Relaxed surfaces of Tl2SiTe4 (Pnma)

Miller indices refer to the conventional cell with roughly a = 11.7 Å, b = 11.1 Å, c = 7.2 Å. A slab's termination, or an adsorbate's site, needn't be the most stable one. Unless it was free, the lattice is the bulk crystal's, which may come from another functional.

A (100) slab (4 Si, 16 Te and 8 Tl atoms), relaxed in r2SCAN+rVV10 with the first 12 atoms held:
28
Lattice="7.1518 0 0 0 11.2352 0 0 0 25.397" pbc="T T F"
Te 6.533 0.83 10.762
Te 6.533 4.788 10.762
Te 4.616 8.426 10.836
Tl 2.872 0.605 11.38
Tl 2.872 5.013 11.38
Te 1.246 8.426 12.395
Te 4.822 2.809 13.002
Tl 6.448 6.222 14.017
Tl 6.448 10.63 14.017
Te 1.04 2.809 14.561
Te 2.957 6.448 14.635
Te 2.957 10.405 14.635
Te 6.006 2.809 7.164
Tl 4.461 5.628 8.16
Tl 4.461 11.225 8.16
Te 0.608 6.461 8.846
Te 0.608 10.392 8.846
Te 2.594 2.809 8.873
Si 0.13 2.809 9.245
Si 7.004 8.426 10.29
Si 3.428 2.809 15.107
Si 3.706 8.426 16.152
Te 6.17 8.426 16.524
Te 4.184 0.843 16.551
Te 4.184 4.774 16.551
Tl 0.885 0.01 17.237
Tl 0.885 5.607 17.237
Te 2.43 8.426 18.233

A (101) slab (8 Si, 32 Te and 16 Tl atoms), relaxed in r2SCAN+rVV10 with the first 18 atoms held:
56
Lattice="11.2352 0 0 0 13.6309 0 0 0 26.1141" pbc="T T F"
Te 0.83 2.373 11.046
Te 4.788 2.373 11.046
Te 2.809 6.477 11.626
Tl 6.222 12.653 11.628
Tl 10.63 12.653 11.628
Te 8.426 10.249 12.437
Te 8.426 1.43 12.717
Tl 6.222 5.099 12.826
Tl 10.63 5.099 12.826
Tl 0.605 8.532 13.288
Tl 5.013 8.532 13.288
Te 2.809 12.201 13.398
Te 2.809 3.382 13.677
Tl 0.605 0.978 14.487
Tl 5.013 0.978 14.487
Te 8.426 7.154 14.488
Te 6.448 11.258 15.068
Te 10.405 11.258 15.068
Te 2.809 2.593 7.366
Te 2.809 7.282 7.493
Tl 0.304 11.928 7.573
Tl 5.314 11.928 7.573
Te 8.426 11.233 8.59
Tl 0.767 4.886 8.651
Tl 4.85 4.886 8.651
Te 6.445 1.469 8.974
Te 10.408 1.469 8.974
Si 2.809 1.596 9.592
Te 2.809 12.735 9.599
Si 2.809 8.152 9.766
Te 6.495 7.671 9.922
Te 10.357 7.671 9.922
Si 8.426 9.309 10.128
Te 0.868 9.844 10.096
Te 4.75 9.844 10.096
Te 8.426 4.765 10.342
Si 8.426 2.27 10.389
Si 2.809 11.361 15.725
Te 2.809 8.865 15.772
Te 6.485 3.787 16.018
Te 10.367 3.787 16.018
Si 2.809 4.321 15.986
Te 0.878 5.96 16.192
Te 4.74 5.96 16.192
Si 8.426 5.479 16.349
Te 8.426 0.896 16.515
Si 8.426 12.035 16.523
Te 0.828 12.162 17.141
Te 4.79 12.162 17.141
Te 2.809 2.398 17.525
Tl 6.385 8.745 17.463
Tl 10.468 8.745 17.463
Tl 5.922 1.703 18.541
Tl 10.931 1.703 18.541
Te 8.426 6.349 18.622
Te 8.426 11.038 18.748

A (210) slab (8 Si, 32 Te and 16 Tl atoms), relaxed in r2SCAN+rVV10 with the first 24 atoms held:
56
Lattice="7.1518 0 0 0 25.2897 0 0 0 23.7573" pbc="T T F"
Si 0.119 5.387 10.147
Si 3.457 18.031 10.147
Te 2.33 11.62 10.32
Te 1.246 24.264 10.32
Te 6.533 2.957 10.539
Te 4.195 15.602 10.539
Tl 4.28 8.917 10.75
Tl 6.448 21.562 10.75
Tl 2.872 2.473 10.985
Tl 0.704 15.118 10.985
Te 0.619 8.834 11.402
Te 2.957 21.479 11.402
Te 6.533 6.473 12.355
Te 4.195 19.118 12.355
Tl 6.448 0.189 12.772
Tl 4.28 12.834 12.772
Tl 2.872 6.39 13.007
Tl 0.704 19.035 13.007
Te 0.619 12.35 13.218
Te 2.957 24.995 13.218
Te 4.822 3.688 13.437
Te 5.906 16.332 13.437
Si 7.033 9.92 13.61
Si 3.695 22.565 13.61
Te 3.832 10.908 6.514
Te 6.896 23.553 6.514
Tl 6.737 9.778 7.718
Tl 3.991 22.423 7.718
Tl 4.324 3.582 7.868
Tl 6.404 16.227 7.868
Te 0.306 2.138 7.989
Te 3.27 14.783 7.989
Te 5.985 6.34 8.267
Te 4.743 18.984 8.267
Si 3.903 12.341 8.448
Si 6.825 24.985 8.448
Te 2.574 5.651 9.831
Te 1.002 18.296 9.831
Te 5.982 12.135 9.871
Te 4.746 24.78 9.871
Te 1.17 3.172 13.886
Te 4.578 9.656 13.926
Te 2.406 15.817 13.886
Te 6.15 22.301 13.926
Si 3.249 2.967 15.309
Si 0.327 15.611 15.309
Te 1.167 8.967 15.49
Te 2.409 21.612 15.49
Te 3.882 0.524 15.768
Te 6.846 13.169 15.768
Tl 2.828 11.725 15.889
Tl 0.748 24.37 15.889
Tl 0.415 5.529 16.04
Tl 3.161 18.174 16.04
Te 3.32 4.399 17.243
Te 0.256 17.044 17.243
